Relaxed surfaces of Lu3AlO6 (R-3)

Miller indices refer to the conventional cell with roughly a = 9.0 Å, c = 10.4 Å. A slab's termination, or an adsorbate's site, needn't be the most stable one. Unless it was free, the lattice is the bulk crystal's, which may come from another functional.

A (21-34) slab (12 Al, 36 Lu and 72 O atoms), relaxed in PBEsol:
120
Lattice="6.2651 0 0 0.5068 20.0446 0 0 0 25.8832" pbc="T T F"
O 4.141 9.967 7.742
O 5.476 12.173 7.801
Lu 4.311 2.83 7.916
O 1.416 19.722 7.864
O 2.318 2.234 8.027
O 5.803 4.413 7.996
O 2.337 6.725 8.037
O 6.112 16.3 8.043
Lu 0.292 6.347 8.076
Lu 3.344 12.072 8.054
Al 5.861 10.432 8.234
O 3.46 14.162 8.18
O 4.38 0.817 8.344
O 6.418 8.547 8.31
Lu 2.444 8.88 8.325
Al 2.585 0.254 8.363
O 1.476 10.836 8.394
Lu 5.659 14.274 8.42
O 3.556 18.514 8.405
Lu 1.499 17.623 8.457
Lu 6.052 0.367 9.524
Lu 4.647 17.137 9.478
O 3.812 4.003 9.663
O 5.24 6.322 9.763
O 1.048 13.79 9.764
O 2.559 16.32 9.845
Lu 3.081 6.067 9.928
Al 5.633 4.438 9.978
Al 2.884 14.453 9.97
O 6.473 18.301 10.048
O 1.972 0.637 10.078
O 6.059 2.605 10.137
Lu 1.99 2.827 10.059
O 5.679 10.476 10.072
O 1.189 4.994 10.228
O 3.155 8.324 10.204
O 3.27 12.394 10.159
O 4.755 14.924 10.285
Lu 5.417 8.38 10.428
Lu 1.184 11.705 10.493
O 4.241 18.023 11.511
O 5.084 0.277 11.595
Lu 4.307 11.228 11.618
O 0.766 7.894 11.746
Lu 6.348 14.56 11.664
Lu 2.905 0.01 11.852
O 5.405 4.548 11.886
O 2.231 10.4 11.882
O 2.341 14.636 11.876
Al 6.05 18.466 11.916
O 2.925 2.331 12.007
Lu 2.438 16.872 12.017
O 2.998 6.536 12.119
Al 2.615 8.504 12.06
O 6.129 12.399 12.075
Lu 5.152 2.358 12.187
O 4.482 9.056 12.32
O 6.509 16.642 12.285
Lu 0.915 5.757 12.395
O 1.618 18.899 12.361
Lu 4.083 5.254 13.488
O 3.887 12.157 13.522
O 0.516 1.955 13.563
O 5.261 14.414 13.599
Lu 6.111 8.653 13.696
Al 2.383 2.508 13.823
O 2 4.475 13.764
O 5.641 18.657 13.808
O 2.073 8.68 13.876
Lu 3.067 14.184 13.866
O 2.767 0.611 14.001
O 5.858 6.463 13.997
Lu 2.093 11.001 14.032
Al 5.72 12.59 13.967
O 3.164 16.42 14.008
O 4.232 3.117 14.138
Lu 5.422 16.496 14.22
O 6.179 10.734 14.288
Lu 1.198 19.828 14.265
O 1.264 13.032 14.372
Lu 4.32 19.351 15.391
Lu 5.846 2.631 15.455
O 0.75 16.131 15.599
O 1.843 2.687 15.68
O 3.809 6.017 15.656
O 5.204 8.406 15.746
O 2.235 18.662 15.724
O 5.584 0.535 15.811
Lu 3.008 8.185 15.824
O 3.026 10.374 15.805
O 5.297 12.755 15.835
Al 5.63 6.574 15.905
Al 2.621 16.603 15.913
Lu 1.917 4.944 15.955
O 2.946 14.736 16.038
O 6.023 4.689 16.12
O 4.457 17.266 16.119
O 1.186 7.008 16.221
Lu 5.211 10.644 16.359
Lu 0.858 13.918 16.405
Lu 4.006 13.433 17.426
O 3.522 0.176 17.489
O 0.618 10.194 17.539
Al 2.413 10.757 17.52
O 1.949 12.542 17.478
Lu 6.111 16.781 17.463
Al 5.402 0.58 17.649
Lu 2.554 2.131 17.559
O 4.846 2.464 17.573
O 2.045 16.894 17.704
O 2.661 4.286 17.846
Lu 4.706 4.664 17.807
O 5.658 14.756 17.84
Lu 2.16 18.984 17.829
O 5.46 6.598 17.887
O 2.68 8.777 17.856
Lu 0.687 8.182 17.967
O 4.089 11.334 18.02
O 0.857 1.044 18.141
O 6.294 18.883 18.082

A (21-31) slab (8 Al, 24 Lu and 48 O atoms), relaxed in PBEsol with the first 32 atoms held:
80
Lattice="6.2651 0 0 -0.7602 13.7597 0 0 0 26.5102" pbc="T T F"
Lu 2.859 10.512 11.263
Lu 0.684 13.019 11.253
Al 2.626 6.7 11.419
Lu 4.568 0.38 11.586
Lu 2.393 2.888 11.576
Lu 5.437 5.096 11.744
O 0.21 3.134 11.791
O 3.181 4.871 11.863
O 0.774 6.503 12.039
O 2.498 0.766 12.373
O 1.07 11.149 12.358
O 5.14 12.649 12.485
Al 5.505 10.792 12.842
O -0.395 8.934 13.199
O 3.007 7.058 13.311
O 3.675 10.435 13.326
O 4.731 1.32 13.646
O 2.324 2.953 13.822
Lu 0.068 2.728 13.941
O 5.295 4.689 13.893
Lu 3.112 4.936 14.108
Lu 0.937 7.443 14.098
Al 2.879 1.124 14.265
Lu 4.061 8.564 14.432
Lu 1.886 11.072 14.422
O -0.297 11.318 14.637
Lu 4.93 13.28 14.589
O 2.674 13.054 14.708
O 1.027 0.927 14.884
O 1.324 5.573 15.204
O 1.991 8.949 15.219
O 5.393 7.074 15.331
O 3.596 7.569 7.635
O 3.146 4.236 7.72
O 2.614 0.287 8.054
O 4.275 12.569 8.105
O 5.64 2.074 8.171
Lu 0.384 0.173 8.282
Lu 3.521 2.22 8.384
Lu 1.242 4.644 8.493
Lu 4.076 5.944 8.73
Lu 2.153 8.539 8.736
Al 2.536 12.425 8.744
O 0.058 8.846 8.905
Lu 5.221 10.674 8.91
O 2.952 10.516 8.959
O 0.604 12.071 9.138
O 1.597 2.886 9.52
O 5.656 4.501 9.565
O 2.099 6.198 9.577
Al 6.012 2.59 9.986
O 0.123 0.725 10.327
O 4.188 2.236 10.43
O 2.759 12.63 10.548
O 4.448 6.898 10.741
O 2.12 8.503 10.909
O 5.044 10.294 10.992
Lu -0.185 8.298 11.056
Al 5.744 5.208 15.737
O -0.153 3.357 16.017
O 3.304 1.526 16.089
O 3.925 4.88 16.14
O 4.18 9.477 16.538
O 1.844 11.1 16.694
O 4.716 12.921 16.657
Lu 2.59 13.095 16.903
Lu 1.275 2.017 17.01
Al 2.283 9.143 16.996
Lu -0.437 10.855 17.06
Lu 4.346 2.918 17.259
Lu 2.084 5.557 17.279
Lu 5.182 7.621 17.42
O -0.054 5.746 17.476
O 2.964 7.494 17.634
O 0.549 8.965 17.602
O 1.709 0.133 17.936
O 2.414 3.534 17.955
O 5.635 1.412 18.151
Al 5.516 13.482 18.233
O 5.406 11.868 18.835

A (11-23) slab (8 Al, 24 Lu and 48 O atoms), relaxed in PBEsol with the first 32 atoms held:
80
Lattice="6.2651 0 0 0.2534 14.2318 0 0 0 26.019" pbc="T T F"
O 5.647 3.39 11.025
O 3.26 5.408 10.958
Lu 1.191 4.631 11.363
O 5.548 13.375 11.356
O 3.181 1.178 11.486
O 4.181 11.101 11.583
Lu 3.366 13.166 11.607
Lu 5.437 1.302 11.708
Al 6.012 11.594 11.927
Lu 6.333 7.655 12.147
Lu 2.393 10.023 12.247
O 1.577 12.087 12.272
O 2.324 7.779 12.369
Lu 4.314 4.326 12.492
O 0.21 9.814 12.499
O 6.123 5.567 12.83
O 2.244 3.549 12.897
O 0.774 1.043 13.122
Al 2.626 1.667 13.303
O 4.478 2.291 13.484
O 3.26 14.017 13.709
O 5.647 11.998 13.776
O 5.295 7.752 14.107
Lu 1.191 13.24 14.114
O 3.181 9.786 14.237
O 3.928 5.478 14.334
Lu 3.112 7.543 14.358
Lu 5.437 9.911 14.459
Al 5.758 5.971 14.679
Lu 6.08 2.032 14.898
Lu 2.139 4.4 14.999
O 1.324 6.464 15.023
O 1.246 12.39 7.756
O 6.028 8.93 8.377
O 3.434 11.093 8.449
Al 2.883 12.754 8.399
O 4.192 13.935 8.427
O 5.514 4.808 8.613
Lu 1.339 10.312 8.656
O 3.446 6.82 8.774
O 4.141 2.662 8.886
Lu 3.348 4.677 8.897
Lu 5.617 6.938 8.98
Al 5.894 3.098 9.238
Lu 6.214 13.402 9.169
O 1.533 3.508 9.429
Lu 2.526 1.403 9.466
O 0.168 1.303 9.579
Lu 4.569 9.903 9.713
O 2.16 13.499 9.898
O 6.318 11.232 10.059
O 2.454 9.175 10.171
O 1.003 6.638 10.409
Al 2.847 7.32 10.489
O 4.716 7.869 10.778
O 2.052 2.114 15.093
Lu 4.336 12.918 15.21
O 6.176 4.181 15.333
O 6.088 14.212 15.512
O 2.261 12.244 15.681
O 0.796 9.706 15.863
Al 2.647 10.296 16.05
O 4.502 10.941 16.232
O 3.025 8.463 16.387
O 5.371 6.322 16.738
O 3.063 3.916 16.884
Lu 2.849 1.747 16.978
Lu 1.001 7.624 17.04
O 5.157 2.066 17.074
Lu 5.051 4.221 17.114
O 4.072 14.035 17.212
Al 5.707 0.217 17.33
Lu 6.199 10.657 17.6
O 1.175 0.748 17.731
Lu 2.239 12.855 17.735
O 2.124 10.757 17.836
Lu 4.073 7.598 17.901
O 6.368 12.798 18
O 5.818 8.728 18.317
O 2.273 6.762 18.394

A (10-11) slab (8 Al, 24 Lu and 48 O atoms), relaxed in PBEsol with the first 34 atoms held:
80
Lattice="8.6792 0 0 0 9.0376 0 0 0 27.7488" pbc="T T F"
Lu 8.575 1.4 11.841
O 6.829 2.85 11.845
O 0.697 3.499 11.819
Lu 4.235 5.919 11.841
O 2.489 7.369 11.845
O 5.037 8.018 11.819
Al 3.425 0 12.281
Al 7.765 4.519 12.281
O 1.813 1.019 12.744
O 4.361 1.669 12.718
Lu 2.615 3.119 12.721
O 6.153 5.538 12.744
O 0.021 6.188 12.718
Lu 6.954 7.638 12.721
O 7.51 0.575 13.571
O 3.171 5.093 13.571
Lu 6.087 2.233 13.874
Lu 1.747 6.752 13.874
O 7.639 3.869 14.129
O 3.299 8.388 14.129
O 2.184 2.997 14.882
O 6.524 7.516 14.882
Lu 1.855 0.833 15.005
Lu 6.195 5.352 15.005
O 4.898 3.571 15.14
O 0.558 8.09 15.14
Al 7.582 0 15.409
Al 3.242 4.519 15.409
O 5.926 0.947 15.677
O 1.586 5.466 15.677
Lu 0.29 3.686 15.812
Lu 4.629 8.205 15.812
O 8.639 1.522 15.935
O 4.3 6.041 15.935
O 8.634 5.074 7.838
Lu 1.57 6.611 7.768
O 3.156 8.153 7.932
O 6.743 7.509 8.646
O 2.558 3.004 8.709
Lu 2.165 0.842 8.834
Lu 6.664 5.403 8.779
O 0.656 8.086 8.832
O 5.298 3.68 8.894
Al 3.681 4.378 9.345
Al 7.727 8.906 9.341
Lu 0.65 3.722 9.432
O 2.082 5.497 9.437
Lu 4.803 8.131 9.418
O 6.214 0.779 9.534
O 0.198 1.515 9.554
O 4.626 6.005 9.661
O 3.453 0.637 10.43
O 7.877 5.144 10.478
Lu 5.195 2.256 10.585
Lu 0.768 6.769 10.771
O 3.728 3.922 11.083
O 8.116 8.43 11.077
O 3.253 0.702 16.578
O 7.599 5.223 16.565
Lu 4.76 2.297 16.872
Lu 0.537 6.876 17.079
O 3.24 3.904 17.221
O 7.656 8.493 17.274
O 2.315 7.363 18.117
O 4.706 8.024 18.077
Lu 8.164 1.427 18.182
O 6.367 3.08 18.172
O 0.234 3.559 18.205
Lu 3.934 5.828 18.196
Al 7.398 4.801 18.309
Al 3.009 9.036 18.26
O 1.484 0.967 18.754
O 3.976 1.508 18.901
Lu 2.274 3.006 18.9
O 5.881 5.634 18.91
O 8.292 6.276 18.905
Lu 6.642 7.741 18.982
O 6.786 0.795 19.76
Lu 5.389 2.544 19.928
O 3.753 4.007 19.96

A (11-20) slab (12 Al, 36 Lu and 72 O atoms), relaxed in PBEsol with the first 46 atoms held:
120
Lattice="8.6792 0 0 0.7317 12.5088 0 0 0 28.7964" pbc="T T F"
Lu 5.333 3.567 12.017
Lu 5.699 9.822 12.017
O 5.763 5.728 12.139
O 6.129 11.982 12.139
O 1.119 2.691 12.286
O 1.484 8.945 12.286
Lu 2.845 1.534 12.85
Lu 3.211 7.789 12.85
Lu 1.861 4.72 12.903
Lu 2.227 10.975 12.903
O 3.587 3.564 13.467
O 3.953 9.818 13.467
O 7.621 0.526 13.614
O 7.987 6.781 13.614
Lu 8.052 2.687 13.736
Lu 8.418 8.942 13.736
O 6.134 3.589 14.116
O 6.5 9.844 14.116
O 1.656 0.269 14.188
O 2.022 6.523 14.188
Lu 6.093 5.851 14.303
Lu 6.458 12.106 14.303
O 4.397 1.28 14.486
O 4.763 7.534 14.486
O 0.437 4.417 14.561
O 0.803 10.671 14.561
Al 0 0 15.136
Al 4.523 3.127 15.136
Al 0.366 6.254 15.136
Al 4.888 9.382 15.136
O 8.608 1.838 15.71
O 8.974 8.092 15.71
O 4.648 4.975 15.785
O 5.014 11.229 15.785
Lu 2.952 0.403 15.969
Lu 3.318 6.658 15.969
O 7.389 5.986 16.083
O 7.755 12.24 16.083
O 2.911 2.665 16.155
O 3.276 8.919 16.155
Lu 0.993 3.567 16.535
Lu 1.359 9.822 16.535
O 1.424 5.728 16.658
O 1.789 11.982 16.658
O 5.458 2.691 16.805
O 5.824 8.945 16.805
O 7.722 12.413 7.251
O 5.276 2.843 7.903
O 5.766 9.12 7.875
Lu 7.017 1.573 8.385
Lu 6.601 11.114 8.396
Lu 6.077 4.64 8.558
Lu 7.447 8.09 8.557
O 3.208 0.478 9.099
O 7.753 3.68 9.088
O 3.631 6.765 9.092
Lu 3.599 2.555 9.241
Lu 4.033 8.909 9.232
O 8.106 9.907 9.217
O 1.804 3.628 9.56
O 6.367 6.592 9.612
O 2.175 9.875 9.59
O 5.922 0.363 9.737
Lu 1.845 5.785 9.794
O 0.443 7.474 9.846
Lu 2.144 12.059 9.766
O 8.714 1.262 9.871
O 4.723 4.437 10.096
O 5.095 10.685 10.076
Al 0.2 3.144 10.527
Al 4.673 6.294 10.613
Al 0.612 9.431 10.601
Al 5.019 12.493 10.617
O 4.218 1.86 11.187
O 4.621 8.107 11.171
O 0.359 4.992 11.281
O 0.703 11.252 11.304
Lu 7.304 0.416 11.448
Lu 7.689 6.626 11.458
O 7.249 2.648 11.649
O 3.03 6.002 11.562
O 7.618 8.846 11.644
O 3.357 12.259 11.558
Lu 7.17 1.563 17.314
Lu 6.146 4.773 17.409
Lu 7.578 7.759 17.371
Lu 6.542 10.966 17.373
O 7.867 3.565 17.857
O 8.262 9.845 17.9
O 3.728 6.799 18.129
O 3.244 0.476 18.309
Lu 3.673 2.707 18.333
Lu 4.076 8.904 18.297
O 2.143 9.87 18.649
O 6.124 0.248 18.681
O 1.726 3.53 18.669
O 6.423 6.535 18.72
Lu 2.038 12.104 18.769
O 8.749 1.321 18.993
Lu 1.814 5.822 19.034
O 0.488 7.632 19.026
O 4.895 4.313 19.064
O 5.163 10.743 19.102
Al 8.673 3.282 19.475
Al 9.115 9.497 19.501
Al 4.576 0.12 19.637
Al 4.681 6.371 19.886
O 8.772 4.972 20.129
O 4.403 1.844 20.213
O 4.852 8.209 20.22
O 9.278 11.26 20.188
Lu 7.293 0.439 20.472
Lu 7.617 6.672 20.455
O 3.157 5.814 20.557
O 7.362 2.646 20.676
O 7.797 8.965 20.708
Lu 5.506 3.623 20.899
Lu 5.963 9.846 20.882
O 6.181 11.983 21.145
O 5.898 5.686 21.19

A (0001) slab (12 Al, 36 Lu and 72 O atoms), relaxed in PBEsol:
120
Lattice="9.0376 0 0 0 15.6536 0 0 0 25.6433" pbc="T T F"
Al 0.004 0.007 7.866
O 7.446 0.256 8.399
O 1.014 1.251 8.423
O 3.466 11.676 8.374
O 6.195 12.9 8.409
O 3.828 14.589 8.428
O 1.646 4.994 8.479
O 0.577 14.174 8.46
O 7.978 3.89 8.567
O 8.396 6.904 8.574
O 5.52 9.217 8.769
O 5.163 6.207 8.899
Lu 5.276 0.359 8.985
Lu 2.204 3.102 9.013
O 2.719 8.039 8.954
Lu 1.577 12.205 9.022
Lu 6.648 10.898 9.111
Al 4.495 12.98 9.179
Al 9.007 5.326 9.302
Lu 6.064 4.426 9.388
Lu 0.724 8.192 9.536
Lu 6.608 7.585 9.599
Lu 3.661 9.798 9.584
Lu 8.173 2.13 9.704
Lu 3.168 6.109 9.654
Lu 7.602 13.857 9.685
Lu 2.271 15.326 9.711
O 3.552 1.348 9.863
O 6.026 2.233 9.914
O 3.928 3.932 9.911
O 7.987 9.395 9.947
O 1.479 10.323 9.912
O 8.496 11.976 9.866
O 0.754 3.345 10.425
O 5.119 11.621 10.427
O 2.732 13.3 10.395
O 5.641 14.56 10.388
O 7.465 5.455 10.556
O 1.015 6.353 10.592
Al 8.999 10.551 11.025
Al 4.486 2.548 11.069
O 8.341 1.512 11.808
O 3.515 6.466 11.833
O 6.171 7.615 11.796
O 3.87 9.387 11.752
O 8.041 14.333 11.776
O 1.655 15.465 11.775
O 0.579 8.929 12.03
O 5.525 3.842 12.122
O 7.48 10.744 12.19
O 0.918 11.657 12.242
O 5.077 1.191 12.282
O 3.025 2.786 12.263
Lu 0.859 3.064 12.486
Lu 5.283 10.958 12.468
Lu 2.268 13.359 12.489
Lu 5.947 14.851 12.462
Lu 6.837 5.622 12.559
Lu 1.438 6.908 12.584
Al 0 0 12.822
Al 4.519 7.827 12.822
Lu 7.599 8.746 13.059
Lu 2.2 10.031 13.084
Lu 3.091 0.802 13.181
Lu 6.77 2.295 13.154
Lu 3.754 4.696 13.175
Lu 8.178 12.59 13.157
O 8.12 3.996 13.402
O 6.012 12.868 13.381
O 3.96 14.463 13.362
O 1.558 4.91 13.453
O 3.512 11.812 13.521
O 8.459 6.724 13.613
O 2.867 8.039 13.848
O 5.523 9.188 13.81
O 0.697 14.141 13.835
O 7.382 0.189 13.868
O 0.996 1.32 13.868
O 5.168 6.266 13.891
Al 0.039 5.103 14.618
Al 4.551 13.105 14.574
O 8.023 9.301 15.052
O 1.573 10.198 15.087
O 6.305 2.353 15.249
O 3.918 4.032 15.217
O 8.284 12.309 15.219
O 3.396 1.094 15.255
O 7.559 5.33 15.731
O 1.051 6.259 15.696
O 5.109 11.721 15.732
O 3.011 13.42 15.729
O 0.542 3.677 15.777
O 5.485 14.306 15.781
Lu 6.766 0.328 15.932
Lu 0.864 13.524 15.94
Lu 1.436 1.796 15.958
Lu 2.43 8.069 16.045
Lu 5.87 9.544 15.989
Lu 5.376 5.855 16.059
Lu 8.313 7.461 16.107
Al 0.031 10.328 16.341
Lu 2.974 11.227 16.255
Al 4.543 2.673 16.464
Lu 2.39 4.755 16.532
Lu 7.461 3.448 16.622
Lu 6.833 12.551 16.631
O 6.319 7.614 16.69
O 3.875 9.446 16.744
Lu 3.761 15.294 16.659
O 3.518 6.436 16.874
O 0.641 8.749 17.069
O 1.059 11.763 17.076
O 5.21 1.065 17.215
O 8.461 1.48 17.183
O 2.842 2.753 17.234
O 7.392 10.66 17.164
O 8.024 14.402 17.221
O 1.591 15.397 17.244
O 5.571 3.978 17.27
Al 9.034 15.647 17.777

A (12-32) slab (8 Al, 24 Lu and 48 O atoms), relaxed in PBEsol:
80
Lattice="8.6792 0 0 -0.3659 10.9907 0 0 0 25.2712" pbc="T T F"
Lu 0.482 6.092 7.845
O -0.01 4.146 8.029
O 7.647 9.485 8.049
Lu 6.726 0.208 8.161
O 4.881 1.18 8.31
O 4.817 6.717 8.278
O 2.206 0.749 8.545
O 2.228 6.208 8.722
Lu 1.194 2.563 8.861
Lu 6.242 7.982 8.894
Al 3.395 10.855 8.997
O 5.391 4.266 9.133
Al 3.946 5.397 9.08
O 2.431 9.336 9.215
O 5.108 9.828 9.151
O 8.126 1.111 9.386
O 2.886 3.717 9.407
O 7.908 6.543 9.391
Lu 0.502 10.273 9.454
Lu 7.308 4.39 9.867
Lu 4.613 2.501 10.053
Lu 2.27 7.625 10.474
O 4.053 0.415 10.726
O 0.43 3.157 10.766
O 3.668 5.872 10.853
O 0.316 8.619 10.89
O 6.283 8.027 11.029
O 6.546 2.674 11.097
Al 8.126 1.584 11.348
Lu 2.125 4.37 11.422
Al 7.96 7.104 11.351
Lu 5.079 9.862 11.367
O 1.043 0.475 11.477
O 0.91 6.181 11.64
O 6.88 5.545 11.681
O 6.838 10.961 11.908
O 3.586 2.851 12.08
O 3.555 8.394 12.052
Lu 5.032 6.691 12.259
Lu 2.933 0.76 12.526
Lu -0.057 9.761 12.746
Lu 6.523 3.83 13.012
O 8 2.127 13.219
O 7.969 7.67 13.191
O 4.352 10.55 13.363
O 1.966 4.34 13.632
O 4.675 4.976 13.59
Lu 0.751 6.15 13.849
O 1.833 10.046 13.794
Lu 6.476 0.659 13.904
Al 3.596 3.417 13.92
Al 3.429 8.937 13.923
O 5.273 2.494 14.242
O 5.009 7.847 14.174
O 2.56 1.902 14.381
O 7.887 4.649 14.418
O 2.446 7.364 14.505
O 7.502 10.106 14.545
Lu 0.606 2.896 14.797
Lu 6.942 8.02 15.218
Lu 4.248 6.131 15.404
Lu 2.374 0.247 15.817
O 3.647 3.978 15.88
O -0.01 6.803 15.865
O 3.43 9.41 15.885
O 6.447 0.692 16.121
O 0.445 1.185 16.056
O 6.164 6.255 16.138
Al 7.61 5.123 16.191
Al 7.794 10.656 16.274
Lu 5.313 2.539 16.378
Lu 1.682 7.958 16.41
O 0.648 4.312 16.55
O 0.671 9.772 16.726
O 6.739 3.804 16.993
O 6.674 9.341 16.961
Lu 4.829 10.313 17.11
O 3.908 1.036 17.222
O 2.887 6.375 17.242
Lu 2.394 4.429 17.426

A (21-31) slab (16 Al, 48 Lu and 96 O atoms), relaxed in PBEsol:
160
Lattice="12.5302 0 0 -0.7602 13.7597 0 0 0 26.6218" pbc="T T F"
O 6.04 11.697 7.935
Al 11.497 13.374 7.862
O -0.419 11.795 7.953
O 9.819 13.281 8.046
O 3.351 13.385 8.046
O 9.15 9.727 8.185
O 2.914 9.92 8.195
O 0.588 0.947 8.512
O 8.598 5.796 8.524
O 4.771 4.405 8.608
O 11.037 4.411 8.634
O 2.357 5.902 8.595
O 5.336 7.604 8.692
O 11.591 7.593 8.707
Lu 0.154 5.799 8.814
Lu 6.381 5.766 8.799
Lu 4.181 11.635 8.801
Lu 9.459 7.741 8.907
Lu 3.231 7.904 8.887
Lu 7.167 10.336 8.884
Lu 1.014 10.446 8.953
Lu 10.213 11.239 9.131
Lu 8.836 0.193 9.186
Lu 2.673 0.348 9.156
Al 9.27 4.228 9.265
Al 3.047 4.295 9.273
O 6.85 0.77 9.418
O 9.7 2.286 9.424
Lu 5.693 2.533 9.385
Lu 11.95 2.636 9.352
O 3.434 2.368 9.491
O 1.106 3.916 9.697
O 7.371 3.886 9.71
O 7.604 8.357 10.018
O 1.329 8.503 9.997
O 8.249 11.834 9.987
O 5.399 9.983 10.108
O 11.657 9.989 10.115
O 1.775 11.996 10.06
Al 5.776 8.166 10.453
Al 12.035 8.171 10.454
O -0.108 6.296 10.878
O 6.126 6.259 10.864
O 3.912 7.802 10.955
O 10.192 7.776 10.968
O 9.567 4.448 11.083
O 3.275 4.481 11.094
O 4.182 12.492 11.143
O 10.524 12.451 11.152
O 8.877 0.296 11.356
O 2.502 0.403 11.391
O 11.829 2.075 11.413
Lu 6.535 0.123 11.455
O 5.533 2.162 11.485
Lu 0.314 0.077 11.594
Lu 3.343 2.335 11.728
Lu 9.607 2.281 11.703
Lu 1.202 4.849 11.804
Lu 7.477 4.833 11.775
Al 8.639 12.232 11.827
Al 2.37 12.256 11.814
Lu 8.39 8.449 12.039
Lu 4.339 6.017 12.11
Lu 2.116 8.454 12.051
Lu 5.126 10.672 12.104
Lu 10.621 5.999 12.172
Lu 11.444 10.635 12.2
O -0.059 8.676 12.293
O 6.206 8.68 12.27
O 2.893 10.441 12.306
O 9.203 10.434 12.301
O 6.754 12.09 12.419
O 0.481 12.087 12.512
O 1.561 2.941 12.849
O 7.838 2.947 12.875
O 2.247 6.339 12.925
O 8.52 6.341 12.911
O 5.692 4.495 13.04
O 11.941 4.464 13.038
Al 6.011 2.602 13.309
Al 12.278 2.614 13.313
O 0.066 0.721 13.582
O 6.347 0.752 13.584
O 10.45 2.269 13.747
O 2.751 12.637 13.697
O 9.008 12.634 13.711
O 4.198 2.275 13.773
O 4.517 6.888 14.11
O 10.775 6.886 14.203
O 2.105 8.534 14.316
O 8.325 8.542 14.32
O 5.057 10.3 14.329
Lu 6.084 8.34 14.422
O 11.322 10.295 14.352
Lu -0.128 8.303 14.517
Lu 0.659 12.959 14.512
Lu 6.907 12.976 14.45
Lu 2.882 10.521 14.571
Lu 9.139 10.527 14.582
Lu 4.556 0.367 14.818
Lu 10.811 0.382 14.846
Al 2.629 6.72 14.807
Al 8.89 6.744 14.795
Lu 2.415 2.881 14.894
Lu 8.681 2.935 14.919
Lu 5.444 5.139 15.028
O 0.225 3.054 15.136
O 6.46 3.141 15.209
O 3.257 4.813 15.231
Lu 11.754 5.093 15.167
O 9.412 4.92 15.266
O 2.483 0.735 15.528
O 8.721 0.768 15.539
O 0.816 6.484 15.479
O 7.005 6.525 15.469
O 1.086 11.173 15.667
O 7.336 11.2 15.653
O 5.106 12.68 15.743
O 11.402 12.717 15.758
Al 5.493 10.805 16.167
Al 11.752 10.81 16.168
O -0.401 8.992 16.513
O 5.872 8.987 16.507
O 3.223 6.979 16.562
O 9.279 7.141 16.635
O 3.669 10.472 16.625
O 9.925 10.618 16.603
O 4.652 1.3 16.925
O 10.917 1.33 16.912
O 2.324 2.848 17.131
Lu 0.065 2.683 17.236
O 8.588 2.93 17.198
O 11.438 4.446 17.204
Al 2.712 0.921 17.349
Lu 6.338 2.579 17.27
Al 9.018 0.987 17.357
Lu 9.452 5.022 17.436
Lu 3.085 4.868 17.465
Lu 7.315 7.736 17.491
Lu 3.984 8.529 17.669
Lu 10.361 8.64 17.738
Lu 1.767 11.071 17.735
Lu 8.07 11.235 17.715
Lu 0.817 7.34 17.821
Lu 4.844 13.176 17.808
Lu 11.147 13.21 17.823
O -0.338 11.371 17.93
O 5.937 11.382 17.915
O 0.987 0.811 18.014
O 7.251 0.805 17.988
O 2.642 13.074 18.027
O 5.17 4.269 18.11
O 8.93 13.179 18.098
O 2.084 9.055 18.427
O 8.378 9.248 18.437
O 1.647 5.59 18.575
O 7.709 5.694 18.576
O 5.417 7.181 18.669
O 11.488 7.278 18.687
Al 6.031 5.602 18.76
